Relaxed crystal structures

Ir2MnSn (I4/mmm), relaxed in r2SCAN:
{"group": "I4/mmm", "cell": {"a": 4.164, "c": 7.124}, "sites": [["Ir", "4d", 0, 0.5, 0.25], ["Mn", "2a", 0, 0, 0], ["Sn", "2b", 0, 0, 0.5]]}

MnOsIrSn (F-43m), relaxed in r2SCAN:
{"group": "F-43m", "cell": {"a": 6.262}, "sites": [["Mn", "4a", 0, 0, 0], ["Sn", "4b", 0.5, 0.5, 0.5], ["Ir", "4c", 0.25, 0.25, 0.25], ["Os", "4d", 0.75, 0.75, 0.75]]}

MnIr3Sn2 (C2/m), relaxed in r2SCAN:
{"group": "C2/m", "cell": {"a": 7.819, "b": 4.551, "c": 5.536, "beta": 96.77}, "sites": [["Mn", "2a", 0, 0, 0], ["Ir", "2c", 0, 0, 0.5], ["Ir", "4i", 0.3521, 0, 0.7866], ["Sn", "4i", 0.323, 0, 0.2902]]}

Ir2MnSn (P4/mmm), relaxed in r2SCAN:
{"group": "P4/mmm", "cell": {"a": 4.155, "c": 3.586}, "sites": [["Mn", "1a", 0, 0, 0], ["Sn", "1c", 0.5, 0.5, 0], ["Ir", "2e", 0, 0.5, 0.5]]}

Ir2MnSn (I-4m2), relaxed in r2SCAN:
{"group": "I-4m2", "cell": {"a": 3.902, "c": 8.142}, "sites": [["Sn", "2a", 0, 0, 0], ["Ir", "2b", 0, 0, 0.5], ["Mn", "2c", 0, 0.5, 0.25], ["Ir", "2d", 0, 0.5, 0.75]]}

UMnIrSn (F-43m), relaxed in r2SCAN:
{"group": "F-43m", "cell": {"a": 6.764}, "sites": [["Sn", "4a", 0, 0, 0], ["U", "4b", 0.5, 0.5, 0.5], ["Mn", "4c", 0.25, 0.25, 0.25], ["Ir", "4d", 0.75, 0.75, 0.75]]}

UMnIrSn (F-43m), no spin, relaxed in r2SCAN:
{"group": "F-43m", "cell": {"a": 6.559}, "sites": [["Sn", "4a", 0, 0, 0], ["U", "4b", 0.5, 0.5, 0.5], ["Mn", "4c", 0.25, 0.25, 0.25], ["Ir", "4d", 0.75, 0.75, 0.75]]}

Ir2MnSn (Pmmm), relaxed in r2SCAN:
{"group": "Pmmm", "cell": {"a": 5.828, "b": 2.973, "c": 3.561}, "sites": [["Mn", "1a", 0, 0, 0], ["Sn", "1b", 0.5, 0, 0], ["Ir", "2l", 0.24, 0.5, 0.5]]}

Ir2MnSn (Cmmm), relaxed in r2SCAN:
{"group": "Cmmm", "cell": {"a": 5.903, "b": 7.01, "c": 3.001}, "sites": [["Mn", "2a", 0, 0, 0], ["Sn", "2b", 0.5, 0, 0], ["Ir", "4f", 0.25, 0.25, 0.5]]}
